Relaxed crystal structures

Mg3B2N4 (Ibam), relaxed in r2SCAN:
{"group": "Ibam", "cell": {"a": 5.53, "b": 10.108, "c": 9.317}, "sites": [["Mg", "4a", 0, 0, 0.25], ["Mg", "8g", 0, 0.2854, 0.25], ["B", "8j", 0.21, 0.138, 0], ["N", "16k", 0.2068, 0.1395, 0.1431]]}

Mg3B2N4 (Ccce), relaxed in r2SCAN:
{"group": "Ccce", "origin": 1, "cell": {"a": 5.524, "b": 9.208, "c": 10.173}, "sites": [["Mg", "4a", 0, 0, 0], ["Mg", "8g", 0, 0, 0.2827], ["B", "8h", 0.25, 0.25, 0.1365], ["N", "16i", 0.2078, 0.1074, 0.1389]]}

Li2Mg5B4N8 (I222), relaxed in r2SCAN:
{"group": "I222", "cell": {"a": 5.472, "b": 10.678, "c": 8.979}, "sites": [["Mg", "2a", 0, 0, 0], ["Mg", "4g", 0, 0.2607, 0], ["Mg", "4h", 0.5, 0.2326, 0], ["Li", "2c", 0, 0, 0.5], ["Li", "2d", 0, 0.5, 0], ["B", "8k", 0.2318, 0.1321, 0.7452], ["N", "8k", 0.2193, 0.1344, 0.8939], ["N", "8k", 0.2598, 0.6326, 0.9033]]}

Li2Mg5B4N8 (C2), relaxed in r2SCAN:
{"group": "I2", "cell": {"a": 5.393, "b": 10.629, "c": 8.975, "beta": 89.82}, "sites": [["Mg", "2a", 0, 0.995, 0], ["Mg", "2b", 0.5, 0.0144, 0], ["Mg", "2a", 0, 0.2561, 0], ["Mg", "2b", 0.5, 0.4842, 0], ["Mg", "2a", 0, 0.7397, 0], ["Li", "2a", 0, 0.5001, 0], ["Li", "2b", 0.5, 0.7472, 0], ["B", "4c", 0.2364, 0.1194, 0.7448], ["B", "4c", 0.2396, 0.378, 0.2558], ["N", "4c", 0.2239, 0.1158, 0.8936], ["N", "4c", 0.2257, 0.3829, 0.1093], ["N", "4c", 0.2554, 0.6213, 0.9036], ["N", "4c", 0.2483, 0.8757, 0.0934]]}

Mg3B2N4 (P42/mcm), relaxed in r2SCAN:
{"group": "P4_2/mcm", "cell": {"a": 5.43, "c": 9.034}, "sites": [["Mg", "2d", 0.5, 0.5, 0.25], ["Mg", "4e", 0, 0.5, 0.25], ["B", "4i", 0.2657, 0.2657, 0], ["N", "8o", 0.2686, 0.2686, 0.1478]]}

Mg3WN4 (Cmcm), relaxed in r2SCAN:
{"group": "Cmcm", "cell": {"a": 8.054, "b": 7.902, "c": 6.73}, "sites": [["W", "4c", 0, 0.1757, 0.25], ["Mg", "4c", 0, 0.8183, 0.25], ["Mg", "8e", 0.3199, 0, 0], ["N", "8g", 0.1774, 0.0246, 0.25], ["N", "8f", 0, 0.3075, 0.0187]]}

Mg2CdWN4 (Pmn21), relaxed in r2SCAN:
{"group": "Pmn2_1", "cell": {"a": 6.88, "b": 5.828, "c": 5.442}, "sites": [["Mg", "4b", 0.2477, 0.3316, 0.992], ["Cd", "2a", 0.5, 0.8354, 0.9922], ["W", "2a", 0, 0.8232, -0.0028], ["N", "4b", 0.2191, 0.6711, 0.8755], ["N", "2a", 0, 0.1357, 0.9106], ["N", "2a", 0.5, 0.2009, 0.8378]]}

Mg2CdWN4 (Pc), relaxed in r2SCAN:
{"group": "Pn", "cell": {"a": 6.771, "b": 5.909, "c": 5.457, "beta": 89.69}, "sites": [["Cd", "2a", 0.248, 0.3337, 0.992], ["Mg", "2a", 0.7521, 0.3257, 0.9897], ["Mg", "2a", 0.5023, 0.8396, 0.9889], ["W", "2a", 0.001, 0.8313, -0.0063], ["N", "2a", 0.2333, 0.6965, 0.8728], ["N", "2a", 0.7708, 0.6698, 0.9079], ["N", "2a", 0.9865, 0.1262, 0.8732], ["N", "2a", 0.5158, 0.1602, 0.8328]]}

Mg3WN4 (Cmcm), relaxed in PBEsol:
{"group": "Cmcm", "cell": {"a": 8.054, "b": 7.891, "c": 6.738}, "sites": [["W", "4c", 0, 0.176, 0.25], ["Mg", "4c", 0, 0.8181, 0.25], ["Mg", "8e", 0.3195, 0, 0], ["N", "8g", 0.1776, 0.0246, 0.25], ["N", "8f", 0, 0.3075, 0.0186]]}

Mg3WN4 (Pmn21), relaxed in PBEsol:
{"group": "Pmn2_1", "cell": {"a": 6.739, "b": 5.826, "c": 5.229}, "sites": [["Mg", "4b", 0.2476, 0.3311, 0.992], ["Mg", "2a", 0.5, 0.8378, 0.9913], ["W", "2a", 0, 0.8295, 0.0006], ["N", "4b", 0.231, 0.6771, 0.894], ["N", "2a", 0, 0.1362, 0.8946], ["N", "2a", 0.5, 0.1728, 0.855]]}

LiMgBN2 (I-4m2), relaxed in HSE06:
{"group": "I-4m2", "cell": {"a": 3.77, "c": 8.859}, "sites": [["Li", "2c", 0, 0.5, 0.25], ["Mg", "2d", 0, 0.5, 0.75], ["B", "2a", 0, 0, 0], ["N", "4e", 0, 0, 0.1506]]}

Mg3WN4 (P2/c), relaxed in r2SCAN:
{"group": "P2/c", "cell": {"a": 5.31, "b": 6.154, "c": 5.258, "beta": 109.1}, "sites": [["W", "2e", 0, 0.1577, 0.25], ["Mg", "2e", 0, 0.6332, 0.25], ["Mg", "2f", 0.5, 0.3792, 0.25], ["Mg", "2f", 0.5, 0.8813, 0.25], ["N", "4g", 0.2277, 0.1169, 0.0101], ["N", "4g", 0.2403, 0.3597, 0.4844]]}

Mg3WN4 (I-42m), relaxed in r2SCAN:
{"group": "I-42m", "cell": {"a": 4.719, "c": 9.278}, "sites": [["W", "2a", 0, 0, 0], ["Mg", "2b", 0, 0, 0.5], ["Mg", "4d", 0, 0.5, 0.25], ["N", "8i", 0.2287, 0.2287, 0.1163]]}
